Relaxed structures: amorphous Si27As20Te53

A learned potential made each cell by melting and quenching, and DFT then relaxed it at 0 K.

A cell of the glass, with its volume free (20 As, 27 Si and 53 Te atoms), relaxed in r2SCAN+rVV10:
100
Lattice="14.8395 0 0 0 14.8395 0 0 0 14.8395" pbc="T T T"
Te 3.56 11.676 0.001
Te 9.473 14.71 0.05
Te 13.078 1.842 0.07
As 12.386 8.381 0.054
Si 3.469 14.234 0.148
Si 10.012 8.635 0.21
Te 13.126 12.643 0.297
Te 9.246 11.037 0.504
Te 10.81 2.953 1.243
Si 5.758 6.54 1.282
Te 6.507 8.943 1.387
Te 7.935 5.248 1.504
Te 6.265 1.824 1.71
As 12.522 4.953 1.76
Te 2.427 7.974 1.792
Si 11.171 12.014 1.769
Te 2.13 2.458 1.973
Si 4.025 0.67 2.131
Si 9.357 7.309 2.081
Si 3.949 11.751 2.498
Te 10.222 14.187 2.7
Te 3.957 6.031 3
As 5.962 12.941 2.988
Te 1.947 13.165 3.235
Te 11.282 6.499 3.5
Te 12.274 10.449 3.458
As 7.698 8.092 3.608
Te 13.573 1.175 3.882
As 4.354 9.845 3.895
Si 0.873 2.466 4.179
As 4.201 14.312 4.202
As 13.722 12.446 4.445
Te 8.493 10.37 4.621
Te 0.186 4.851 4.675
Si 6.119 11.289 4.715
Te 10.158 2.82 5.151
Te 0.616 8.959 5.356
Te 6.801 1.034 5.728
As 2.426 1.43 5.656
Te 11.469 12.982 5.738
Te 6.816 5.143 5.807
Si 2.901 9.968 5.763
Si 12.499 2.201 5.925
As 3.579 3.608 5.907
Si 14.755 11.22 6.278
Si 9.092 4.572 6.732
Si 5.742 3.068 6.831
As 13.588 4.18 6.788
As 5.776 12.223 6.883
Te 2.208 12.102 6.965
Te 10.596 6.544 7.096
Te 4.139 8.403 7.301
Te 8.335 12.533 7.467
Te 12.306 0.119 7.553
Si 8.033 0.158 7.788
Te 1.073 0.861 7.79
Te 2.577 4.667 8.07
Si 0.491 3.269 8.186
Si 5.598 10.226 8.221
Te 13.316 11.32 8.333
As 10.023 1.437 8.404
Te 7.758 9.131 8.917
Te 13.479 7.387 9.02
Si 6.282 2.857 9.14
Te 8.595 3.947 9.162
Te 4.384 14.823 9.265
As 12.082 3.657 9.58
As 11.329 6.11 9.621
Si 6.772 0.647 9.656
Te 0.618 10.387 9.902
Te 5.714 6.348 10.329
Te 4.747 11.118 10.439
Te 14.508 3.473 10.551
Si 10.073 0.892 10.797
Si 5.367 3.946 11.014
Si 7.119 10.483 10.997
Te 10.511 9.125 11.393
Te 8.879 12.291 11.415
Te 11.965 14.16 11.517
Si 3.597 0.627 11.58
As 7.964 0.053 11.654
Te 14.17 6.828 11.727
Te 1.533 14.048 11.717
Te 10.831 3.111 11.832
Te 3.082 3.152 11.812
Te 14.169 10.931 12.274
Si 5.235 7.582 12.514
Te 2.914 8.587 12.501
Si 12.762 8.807 12.577
Te 7.099 3.277 12.791
As 8.943 7.755 13.043
As 6.924 9.249 13.025
As 5.104 0.044 13.361
Si 11.882 14.599 14.042
As 4.765 5.851 14.101
Te 1.2 0.326 14.242
As 5.073 2.384 14.23
Te 0.656 5.311 14.179
Si 2.579 6.829 14.343
Te 11.552 5.928 14.401

A cell of the glass, with its volume free (20 As, 27 Si and 53 Te atoms), relaxed in r2SCAN+rVV10:
100
Lattice="15.0082 0 0 0 15.0082 0 0 0 15.0082" pbc="T T T"
Te 13.337 2.755 0.076
Si 5.948 13.021 0.117
Te 5.59 7.701 0.198
Si 0.613 1.677 0.424
As 7.941 14.251 0.545
Te 13.739 7.331 0.788
Te 12.89 11.568 0.928
Te 0.765 14.362 1.453
Te 2.091 3.193 1.788
As 13.22 13.943 1.948
Te 6.075 1.17 2.119
Si 8.369 2.21 2.142
As 5.498 3.788 2.296
Te 4.998 12.273 2.358
Te 10.473 0.857 2.592
Te 9.234 11.657 2.855
As 12.923 10.381 3.313
Te 7.84 4.229 3.53
Te 0.318 9.215 3.494
As 2.867 1.486 3.694
Te 5.252 8.887 3.914
Si 7.002 12.234 3.912
Si 13.415 12.673 4.01
Si 9.849 13.85 4.032
Te 14.169 2.468 4.06
As 12.748 6.07 4.162
Te 9.097 7.618 4.215
Te 4.248 3.526 4.622
Si 14.655 7.245 4.988
Te 0.7 12.773 5.025
Te 7.666 14.321 5.19
Si 1.187 1.762 5.449
As 1.567 5.997 5.368
Si 6.053 10.763 5.439
Si 12.861 4.061 5.494
Si 11.161 7.183 5.561
Te 11.73 13.529 5.7
Te 10.432 3.437 5.835
Te 5.359 6.973 5.924
Si 7.73 7.678 6.353
Te 11.859 9.446 6.488
Te 4.12 11.765 6.637
As 0.291 14.862 6.567
Si 14.071 8.323 6.961
Te 4.734 14.714 6.959
Te 7.774 10.068 7.144
Si 10.572 5.608 7.192
Te 6.307 2.312 7.35
Si 0.802 4.944 7.311
Te 2.305 2.935 7.467
Te 1.032 9.778 7.497
As 13.753 3.768 7.644
Te 8.47 6.28 8.324
Te 2.212 14.308 8.289
Si 12.335 5.338 8.72
Si 13.797 7.135 8.941
Te 11.605 0.234 9.299
Te 7.884 13.83 9.316
Si 6.908 1.159 9.448
Te 1.056 6.158 9.559
Te 4.844 4.965 9.686
Si 0.188 10.161 9.836
Te 14.87 12.656 10.037
Te 5.227 8.747 10.344
Te 13.023 8.977 10.432
Te 4.1 12.5 10.476
Te 8.242 2.835 10.85
Te 8.638 10.11 10.824
Te 10.878 11.75 10.808
Si 9.907 14.106 10.772
Te 4.837 0.999 10.923
Te 13.7 1.128 10.912
Te 11.559 4.471 10.965
Si 5.749 3.28 11.355
As 1.464 9.174 11.55
Si 3.584 10.246 11.509
As 4.152 6.698 11.559
Te 1.113 3.267 11.903
As 13.241 5.945 12.319
Te 8.298 6.399 12.41
Si 0.706 12.817 12.436
Si 3.099 12.836 12.812
As 10.136 0.001 12.968
Si 8.704 8.814 13.037
Si 5.893 6.309 13.129
As 14.281 14.684 13.089
As 1.375 1.055 13.28
Te 0.167 10.531 13.436
As 6.171 11.383 13.419
Si 14.529 4.377 13.545
As 7.905 0.868 13.626
Te 5.176 3.945 13.709
As 3.796 10.747 13.818
Te 11.078 8.921 13.944
Te 9.653 12.751 14.222
As 11.767 6.389 14.265
Te 4.117 14.604 14.339
Te 0.969 6.145 14.64
Te 8.91 3.025 14.822
As 7.3 9.653 14.838

A cell of the glass, with its volume free (20 As, 27 Si and 53 Te atoms), relaxed in r2SCAN+rVV10:
100
Lattice="15.0051 0 0 0 15.0051 0 0 0 15.0051" pbc="T T T"
Si 2.178 6.758 0.1
Te 10.284 0.133 0.185
Te 7.716 7.553 0.49
Si 0.848 12.861 0.905
Si 14.325 14.686 0.893
Si 4.115 7.705 0.981
As 12.223 13.601 1.016
Te 0.06 7.614 1.121
Te 9.042 4.866 1.17
Te 3.373 10.128 1.369
Te 10.259 10.438 1.662
Te 2.874 13.864 2.078
Te 7.012 0.279 2.198
Si 8.079 11.614 2.199
Te 14.581 11.279 2.403
Si 1.241 9.395 2.522
Te 10.355 2.587 2.792
Te 14.607 1.091 2.963
Te 5.152 6.934 3.019
As 8.898 13.676 3.038
Si 8.584 5.304 3.636
Te 14.817 4.839 3.708
Te 12.689 8.502 3.661
Si 8.037 1.896 3.799
As 1.004 14.067 3.926
Te 6.492 3.869 3.962
Te 6.65 10.537 4.038
Te 8.54 7.776 4.092
Si 14.563 7.16 4.696
As 1.641 8.37 4.723
Te 10.524 4.412 4.972
Te 5.526 12.905 4.975
Si 7.961 13.521 5.273
Te 4.334 1.127 5.393
Te 3.256 4.89 5.655
Si 2.015 0.188 5.756
Si 0.849 4.157 5.911
As 12.286 10.031 5.853
Te 13.465 12.416 6.036
Te 8.552 0.853 6.051
Te 5.641 7.215 6.549
Te 9.853 7.549 6.523
As 9.181 11.868 6.565
Si 0.773 1.953 6.711
As 13.407 6.668 6.694
As 1.166 9.444 6.983
Te 13.293 1.659 7.097
Si 3.99 2.982 7.157
Si 13.873 8.918 7.259
Si 0.482 11.71 7.344
Te 2.41 13.343 7.455
Si 7.683 8.093 7.731
As 0.119 5.347 7.862
Te 7.106 10.665 7.937
Te 6.112 3.44 8.446
Te 10.19 13.246 8.502
Si 13.457 3.755 8.56
Si 5.62 5.894 8.709
Te 6.003 14.387 8.694
Te 2.196 2.31 8.801
Te 11.203 4.844 8.872
Te 12.998 9.871 9.445
Te 9.522 1.792 9.533
Te 3.335 6.468 9.56
As 0.187 11.307 9.741
Si 8.33 14.552 9.711
Te 7.568 6.94 9.972
Te 14.163 13.616 10.392
Te 7.855 10.883 10.514
Te 14.018 2.635 10.735
As 11.9 6.61 10.716
Te 14.461 6.892 11.028
Si 5.525 13.678 11.09
Te 4.699 11.374 11.742
Si 9.428 2.169 12.022
Si 3.357 5.837 11.998
As 7.757 13.899 11.974
Te 3.629 0.015 12.106
Si 14.813 4.614 12.119
As 2.049 3.914 12.582
Te 9.213 4.619 12.648
Te 10.731 11.99 12.612
Te 11.521 1.102 12.887
Te 7.237 1.362 12.896
Si 11.524 5.632 12.852
Te 2.346 7.962 12.875
Si 14.532 13.397 12.885
As 5.513 5.552 13.04
As 9.049 8.495 13.338
As 3.475 12.863 13.604
Te 0.059 0.743 13.742
As 1.194 11.901 13.732
As 5.519 7.855 14.01
Te 11.434 7.813 14.121
As 12.866 12.091 14.14
Te 13.37 4.54 14.21
Si 9.342 10.674 14.304
Te 7.048 11.661 14.886
Te 4.767 3.97 14.973
As 2.18 4.349 14.986

A cell of the glass, with its volume free (20 As, 27 Si and 53 Te atoms), relaxed in r2SCAN+rVV10:
100
Lattice="14.8385 0 0 0 14.8385 0 0 0 14.8385" pbc="T T T"
Te 3.504 8.705 0.225
Te 6.019 10.915 0.886
Te 12.461 11.671 0.879
Te 4.753 0.304 1.034
Te 2.453 6.225 0.985
Te 13.948 0.6 1.111
Te 1.748 12.28 1.107
Si 6.339 2.262 1.244
Si 1.409 9.739 1.228
Te 8.837 1.763 1.378
As 11.032 4.419 1.399
Te 13.158 6.042 1.395
As 6.226 8.389 1.707
Si 14.298 13.065 1.878
As 8.663 8.099 2.172
Te 2.125 3.187 2.503
As 9.29 10.459 2.553
Si 11.668 10.421 2.942
As 10.662 13.987 3.218
Si 2.265 6.949 3.399
Te 5.954 3.12 3.566
Te 12.634 8.232 3.62
As 1.203 9.132 3.569
Si 8.477 2.785 3.672
Te 9.802 4.98 3.668
Si 5.274 8.795 3.91
Te 3.45 10.521 3.943
As 1.056 1.285 4.096
Si 1.269 4.922 4.142
Te 6.447 13.151 4.155
Te 13.591 4.541 4.312
Si 11.967 12.277 4.377
Te 14.402 12.896 4.379
Te 3.368 0.051 4.474
As 4.311 6.749 4.684
Si 8.787 14.071 4.739
Te 11.463 1.045 4.894
Si 8.949 10.237 4.891
Si 6.785 9.56 5.544
As 8.952 1.464 5.622
As 2.505 4.19 6.019
Te 10.43 8.53 6.129
Si 9.337 12.257 6.071
Si 1.016 2.347 6.266
Si 6.053 11.704 6.276
As 8.145 5.732 6.732
As 3.279 7.833 6.726
Te 5.984 4.316 6.789
Te 13.606 3.271 6.867
Te 11.668 12.179 6.89
Si 3.717 14.629 6.998
Si 7.424 7.992 7.238
Te 3.758 12.044 7.343
Si 2.082 5.876 7.61
Te 14.526 6.738 7.811
Te 1.499 0.561 7.996
Te 5.704 0.761 8.035
Te 0.175 11.002 7.961
Te 7.804 12.093 8.036
As 9.145 9.043 8.501
Te 5.21 7.845 8.616
Te 10.32 3.029 8.847
Si 8.841 5.117 8.955
Si 5.299 5.263 8.989
Si 14.836 8.811 9.257
Te 2.977 4.781 9.75
Te 12.968 14.373 9.695
Te 10.26 6.985 9.788
Si 14.574 12.385 10.04
Te 5.381 12.974 10.223
Te 7.011 4.609 10.675
Te 12.792 9.061 10.746
Te 14.747 3.032 10.767
Te 1.944 8.405 10.791
Te 7.9 14.281 10.866
Te 1.912 13.365 10.956
Te 9.77 12.219 11.104
Te 9.746 2.264 11.433
As 4.826 10.628 11.532
Si 13.618 0.978 11.709
Te 4.449 1.237 11.732
As 13.812 11.165 11.904
As 12.991 4.31 12.304
Si 1.022 10.072 12.464
As 2.864 11.645 12.83
As 11.897 2.173 12.943
Te 6.866 7.884 13.054
Si 8.676 11.335 13.184
Si 6.501 10.368 13.263
As 7.527 0.158 13.429
Te 3.59 3.218 13.444
Te 0.177 14.554 13.44
As 5.198 14.177 13.476
Te 10.446 9.592 13.685
Te 9.702 5.466 14.172
Te 6.062 4.038 14.316
Te 14.646 8.808 14.348
Te 14.375 4.029 14.509
Si 8.898 7.828 14.63
Te 8.916 13.277 14.794

A cell of the glass, with its volume free (20 As, 27 Si and 53 Te atoms), relaxed in r2SCAN+rVV10:
100
Lattice="14.9648 0 0 0 14.9648 0 0 0 14.9648" pbc="T T T"
Te 6.991 11.514 0.062
Te 13.278 3.119 0.181
Te 6.327 6.33 0.208
Te 9.998 8.949 0.279
Si 2.651 1.156 0.48
Si 0.491 4.145 0.889
Te 10.771 12.73 0.918
As 10.191 5.298 0.977
Te 0.305 6.704 0.976
Te 8.375 3.491 1.107
Te 14.633 11.074 1.067
Te 5.052 1.42 1.305
Te 7.984 9.783 2.032
Te 3.086 8.772 2.367
Te 1.166 0.983 2.469
Te 9.993 1.652 2.561
Te 12.237 3.109 2.813
As 3.352 4.732 2.793
As 1.11 3.56 3.125
Te 4.866 10.834 3.107
Te 9.984 6.805 3.197
Si 13.821 11.471 3.425
Te 7.111 13.485 3.395
Si 5.317 0.356 3.605
Te 11.804 10.002 3.588
Te 0.052 6.754 3.745
Si 2.583 6.793 3.915
As 13.526 13.68 4.353
As 8.467 5.117 4.492
Te 6.367 2.334 4.778
Si 4.318 3.879 4.787
Te 10.988 13.899 4.815
Te 0.854 10.975 4.917
Te 3.518 14.399 5.101
Te 6.892 7.104 5.221
Si 10.877 11.461 5.42
As 8.657 10.615 5.728
Si 7.043 12.42 5.732
As 12.129 5.224 5.934
Te 5.109 10.743 5.955
Si 5.109 5.61 6.133
Te 2.503 3.005 6.28
Si 14.238 12.429 6.262
Te 3.115 7.174 6.372
Te 13.776 1.801 6.47
Si 9.82 4.828 6.472
As 7.238 14.533 6.906
Si 4.897 0.058 7.168
Te 9.613 2.414 7.221
Te 11.606 7.491 7.225
Te 12.393 11.098 7.42
Si 12.889 3.815 7.714
Si 4.361 2.332 7.843
As 0.502 13.771 7.761
Te 5.967 4.31 8.123
As 9.398 6.44 8.215
Te 8.934 10.635 8.354
Si 13.656 0.237 8.484
As 3.852 13.496 8.725
Te 0.037 4.499 8.919
Te 6.23 10.534 8.921
Te 11.419 14.252 8.969
Te 14.432 8.588 9.132
As 11.256 2.88 9.187
Te 7.715 14.5 9.502
As 2.031 8.96 9.635
As 0.066 12.364 9.744
Si 10.436 5.006 9.802
Si 5.856 12.899 9.825
Te 3.308 2.364 10.139
Si 14.094 6.376 10.318
As 2.148 11.274 10.531
Si 3.054 14.863 10.527
As 14.291 1.143 10.664
Si 0.821 14.271 10.989
Te 4.264 5.992 11.275
Te 8.514 4.549 11.402
As 12.104 5.618 11.38
Si 2.474 7.727 11.678
Te 11.058 7.963 11.785
Te 12.361 14.604 11.843
Te 7.293 8.686 11.947
Te 9.897 11.542 11.939
Te 5.431 12.467 12.264
Si 8.9 6.823 12.413
Te 12.681 11.131 12.403
Te 0.366 6.635 12.52
As 4.343 14.83 12.582
Te 0.885 11.044 12.876
Si 5.451 7.393 13.03
Si 0.816 13.613 13.223
Te 8.28 14.958 13.247
Te 10.617 1.418 13.337
Te 3.586 9.01 13.554
Si 9.069 12.64 14.045
Te 2.131 3.265 14.097
As 13.9 14.526 14.293
As 2.845 13.999 14.385
Si 12.938 12.408 14.633
Si 8.785 6.781 14.721

A cell of the glass, with its volume free (20 As, 27 Si and 53 Te atoms), relaxed in r2SCAN+rVV10:
100
Lattice="14.7565 0 0 0 14.7565 0 0 0 14.7565" pbc="T T T"
Te 1.994 10.203 0.139
Si 0.606 5.748 0.153
As 11.448 5.023 0.333
Si 6.743 2.43 0.564
Te 6.582 6.18 0.574
As 7.705 10.555 0.831
Si 7.462 0.227 0.899
Te 14.737 8.286 0.853
Te 11.313 7.526 1.261
As 8.015 4.194 1.599
Si 0.773 0.928 1.911
Te 13.643 2.542 1.945
Te 10.14 10.889 1.852
Te 0.143 13.219 1.861
As 1.209 4.48 2.066
Te 4.88 2.258 2.304
Te 3.315 6.457 2.298
Te 6.155 11.77 2.58
Te 9.864 2.038 2.791
Si 7.607 13.812 2.929
Te 11.507 14.587 3.236
As 0.636 8.2 3.434
Si 9.662 12.81 3.416
Si 6.702 3.52 3.564
Si 0.274 5.846 3.791
Si 11.639 7.331 3.819
As 1.62 1.692 3.997
Te 1.817 12.371 3.998
Te 7.834 8.47 4.16
Te 12.672 5.113 4.37
Te 13.187 9.215 4.483
Si 3.742 6.045 4.741
As 6.701 0.122 4.814
Te 3.351 14.618 4.758
As 8.235 2.095 4.873
Si 5.473 4.535 5.288
Si 9.822 7.456 5.343
Te 13.705 13.332 5.343
Si 14.723 0.932 5.553
As 4.209 8.273 5.553
Te 5.32 11.633 5.774
Te 9.547 11.876 5.76
As 12.516 1.86 5.937
Te 1.597 5.246 5.85
Te 9.194 5.074 5.991
Si 6.492 7.839 6.163
Si 7.392 13.093 6.241
Te 4.55 2.533 6.447
As 6.809 5.603 6.965
As 12.131 14.526 7.205
Te 10.807 8.421 7.393
Te 1.709 11.512 7.485
Te 1.258 0.886 7.74
Te 12.941 3.685 7.798
As 3.586 7.787 7.881
Si 4.173 11.613 8.043
Te 7.226 9.154 8.272
Te 14.37 7.734 8.357
Si 1.718 9.134 8.419
As 7.493 13.185 8.625
Te 12.395 11.136 8.739
Si 13.83 0.171 8.823
Te 4.951 14.01 8.834
Te 8.835 0.712 8.885
Si 4.837 9.515 8.928
Te 6.754 2.431 9.387
Te 12.726 2.081 10.059
Te 14.008 12.973 10.362
As 9.804 8.293 10.522
Si 0.424 7.656 10.738
Te 2.908 1.779 10.841
Te 10.888 5.885 10.768
As 1.869 9.526 10.759
Si 11.742 9.799 10.808
Te 1.386 5.346 11.044
As 4.223 8.806 11.098
Te 6.773 5.759 11.201
Si 4.255 14.543 11.366
Te 6.996 11.562 11.709
Si 7.217 3.331 11.76
Te 2.884 12.565 12.185
Te 13.344 8.486 12.318
Si 4.694 10.76 12.356
Te 10.916 11.562 12.426
As 6.27 0.278 12.524
Te 0.427 0.809 12.678
Te 9.526 2.744 12.703
Si 10.039 5.198 13.083
Te 9.12 8.656 13.136
As 5.523 2.558 13.244
Si 8.045 6.395 13.29
Te 13.519 4.922 13.441
Te 2.66 5.843 13.446
Te 13.254 11.791 13.869
Si 7.464 12.424 14.081
Te 9.39 14.054 14.265
Te 13.081 14.558 14.291
Te 4.692 9.588 14.65
As 5.607 13.813 14.611
Te 2.324 1.403 14.722
